Relaxed structures: Fd-3m Lu2Sn2O7(110) on Fm-3m Xe(110)

1 cell of Lu2Sn2O7(110) on 3 of Xe(110), with [1-10] along [1-1-2]; the film is strained by +3.5% and +3.5% in the plane and −2.2% along its normal. The learned potential PET-MAD placed the film on the substrate, for up to three pairs of terminations. DFT then relaxed up to 6 Å on each side of the interface, with the rest of the substrate held and the rest of the film rigid, and the same atoms of each slab alone.

The interface (20 Lu, 70 O, 20 Sn and 27 Xe atoms), relaxed in r2SCAN+rVV10:
137
Lattice="4.3282 6.1209 0 -8.6563 6.1209 0 0 0 51.84" pbc="T T F"
Xe -4.349 6.123 6.766
Xe -0.021 6.123 6.766
Xe 4.308 6.123 6.766
Xe -2.188 3.061 9.023
Xe 2.14 3.061 9.023
Xe -2.188 9.181 9.023
Xe -4.354 6.117 11.233
Xe -0.026 6.117 11.233
Xe 4.302 6.117 11.233
Xe -2.164 3.061 13.455
Xe 2.164 3.061 13.455
Xe -2.164 9.181 13.455
Xe 0 0 15.619
Xe -4.328 6.121 15.619
Xe 0 6.121 15.619
Xe -2.164 3.061 17.784
Xe 2.164 3.061 17.784
Xe -2.164 9.181 17.784
Xe -0.051 6.101 19.956
Xe 4.277 6.078 20.048
Xe -4.365 6.135 20.095
Xe -2.292 3.006 22.261
Xe 2.12 3.021 22.334
Xe -2.23 9.261 22.347
Xe -0.22 5.996 24.234
Xe -0.065 0.055 24.516
Xe -4.434 6.283 25.108
O -0.389 2.77 27.127
O 1.88 5.985 27.168
Sn -2.322 1.951 27.287
Lu -0.36 5.09 27.433
O -0.047 7.7 27.437
O -2.601 4.033 27.461
O -1.94 6.284 28.552
Sn -3.53 5.033 28.943
Sn -1.29 8.201 28.932
O -5.863 9.048 28.888
O -5.322 4.09 28.969
O -1.728 1.56 29.114
Lu 0.653 2.141 29.076
Lu 2.81 5.205 29.066
O -8.159 6.076 29.131
O 0.543 4.494 29.152
O -2.801 8.819 30.126
O -4.591 6.234 30.18
Lu -6.876 5.149 30.514
Sn -4.777 8.283 30.48
O -2.616 4.252 30.565
O -0.258 7.604 30.559
Sn -2.544 2.113 30.81
Lu -0.25 5.07 30.989
O -6.678 7.634 30.994
O -4.788 10.289 30.999
O -0.543 2.677 31.085
O 1.914 6.153 31.064
O -3.903 7.67 32.378
Sn 0.759 2.047 32.522
O -3.364 2.68 32.523
O -5.734 4.375 32.453
Sn 2.948 5.147 32.516
Lu -3.623 5.215 32.527
O 1.056 4.162 32.551
O -1.474 5.956 32.589
O -8.228 6.135 32.574
Lu -1.439 8.226 32.553
O -0.494 2.647 34.032
O 1.994 6.132 34.031
O -6.657 7.642 34.029
O -4.814 10.277 34.03
Sn -2.495 2.084 34.261
Lu -6.824 5.144 34.262
Lu -0.333 5.143 34.261
Sn -4.658 8.206 34.263
O -2.649 4.158 34.494
O -4.497 6.135 34.495
O -0.165 7.639 34.495
O -2.657 8.768 34.493
O -1.729 1.518 36.032
Lu 0.75 2.082 36.032
O -5.412 4.154 36.031
O 0.771 4.364 36.032
Sn -3.576 5.144 36.032
Lu 2.912 5.146 36.03
O -7.924 5.928 36.031
O -1.743 6.136 36.035
Sn -1.413 8.205 36.032
O -5.426 8.771 36.031
O -2.65 4.157 37.569
O -4.498 6.132 37.57
O -0.165 7.642 37.568
O -2.658 8.768 37.571
Sn -2.494 2.085 37.803
Lu -6.825 5.143 37.8
Lu -0.331 5.144 37.801
Sn -4.659 8.205 37.8
O -0.493 2.647 38.032
O 1.995 6.135 38.034
O -6.658 7.639 38.034
O -4.813 10.279 38.033
O 1.078 4.148 39.524
O -1.473 5.95 39.513
O -8.226 6.138 39.524
Sn 0.764 2.049 39.552
O -3.332 2.676 39.559
O -5.74 4.377 39.638
Sn 2.953 5.145 39.557
Lu -3.626 5.2 39.578
Lu -1.486 8.229 39.584
O -3.92 7.687 39.685
O -0.525 2.671 41.006
O 1.938 6.154 41.008
Lu -0.234 5.07 41.102
O -6.658 7.641 41.079
O -4.79 10.281 41.084
Sn -2.529 2.108 41.285
O -2.607 4.23 41.558
Lu -6.858 5.172 41.555
O -0.228 7.6 41.559
Sn -4.755 8.274 41.603
O -4.553 6.214 41.872
O -2.744 8.771 41.871
O -1.725 1.542 42.993
O 0.575 4.507 42.966
O -8.125 6.067 42.996
Lu 0.68 2.129 43.059
Lu 2.851 5.2 43.056
O -5.346 4.102 43.158
Sn -3.535 5.025 43.174
Sn -1.286 8.208 43.175
O -5.786 9.001 43.231
O -1.982 6.314 43.566
O -2.647 4.038 44.688
Lu -0.305 5.139 44.693
O -0.058 7.694 44.686
Sn -2.321 1.966 44.823
O -0.405 2.77 45.007
O 1.886 6.012 45.007

The strained slab of Fd-3m Lu2Sn2O7(110) alone (20 Lu, 70 O and 20 Sn atoms), relaxed in r2SCAN+rVV10:
110
Lattice="4.3282 6.1209 0 -8.6563 6.1209 0 0 0 32" pbc="T T F"
O -0.405 2.792 7.12
O 1.861 5.989 7.119
Sn -2.333 1.962 7.253
O -2.638 4.036 7.412
Lu -0.328 5.135 7.414
O -0.062 7.677 7.417
O -1.937 6.273 8.544
Sn -3.54 5.031 8.909
Sn -1.298 8.194 8.916
O -5.878 9.064 8.862
Lu 0.644 2.154 9.04
O -5.329 4.077 8.951
Lu 2.811 5.215 9.04
O -1.752 1.553 9.08
O 0.545 4.518 9.127
O -8.164 6.09 9.106
O -4.639 6.253 10.084
O -2.798 8.802 10.13
Sn -4.788 8.29 10.446
O -2.637 4.256 10.538
Lu -6.859 5.179 10.476
O -0.265 7.593 10.543
Sn -2.553 2.117 10.781
O -0.551 2.684 11.044
Lu -0.257 5.088 10.96
O 1.909 6.161 11.041
O -6.685 7.636 10.968
O -4.8 10.296 10.963
O -3.911 7.674 12.345
O -5.745 4.372 12.423
Sn 0.747 2.05 12.49
O -3.363 2.7 12.494
O 1.043 4.165 12.52
Sn 2.941 5.148 12.485
Lu -3.617 5.156 12.531
O -8.238 6.138 12.549
Lu -1.503 8.221 12.5
O -1.492 5.948 12.563
O -0.506 2.644 14.001
O 1.981 6.129 14
O -6.67 7.64 13.998
O -4.827 10.275 13.999
Sn -2.507 2.081 14.23
Lu -6.836 5.141 14.231
Lu -0.345 5.14 14.23
Sn -4.67 8.203 14.232
O -2.662 4.155 14.463
O -4.509 6.132 14.464
O -0.178 7.637 14.464
O -2.67 8.766 14.462
O -1.741 1.516 16.001
Lu 0.738 2.079 16.001
O -5.425 4.152 16
O 0.758 4.362 16.001
Sn -3.589 5.141 16.001
Lu 2.899 5.144 15.999
O -7.936 5.925 16
O -1.756 6.134 16.004
Sn -1.425 8.202 16.001
O -5.439 8.768 16
O -2.663 4.154 17.538
O -4.511 6.129 17.539
O -0.177 7.64 17.537
O -2.67 8.765 17.54
Sn -2.506 2.082 17.772
Lu -6.838 5.14 17.769
Lu -0.344 5.141 17.77
Sn -4.671 8.202 17.769
O -0.506 2.645 18.001
O 1.983 6.132 18.003
O -6.67 7.637 18.003
O -4.826 10.276 18.002
Sn 0.751 2.046 19.521
O -3.344 2.673 19.529
O 1.066 4.146 19.493
Sn 2.941 5.143 19.526
Lu -3.639 5.197 19.547
O -1.485 5.947 19.482
O -8.239 6.135 19.493
O -5.752 4.374 19.607
Lu -1.499 8.227 19.554
O -3.933 7.684 19.655
O -0.538 2.668 20.975
O 1.925 6.151 20.977
O -6.67 7.638 21.048
Lu -0.247 5.068 21.071
O -4.802 10.278 21.053
Sn -2.542 2.105 21.254
O -2.62 4.228 21.527
Lu -6.871 5.17 21.524
O -0.241 7.597 21.528
Sn -4.768 8.271 21.572
O -4.566 6.211 21.841
O -2.757 8.769 21.84
O 0.563 4.504 22.935
O -1.737 1.539 22.962
Lu 0.668 2.126 23.028
Lu 2.839 5.197 23.025
O -8.138 6.064 22.965
O -5.358 4.099 23.128
Sn -3.547 5.022 23.143
Sn -1.298 8.206 23.144
O -5.799 8.998 23.2
O -1.995 6.311 23.535
O -2.66 4.035 24.658
Lu -0.317 5.136 24.662
O -0.071 7.691 24.655
Sn -2.333 1.963 24.792
O -0.417 2.767 24.976
O 1.873 6.01 24.976
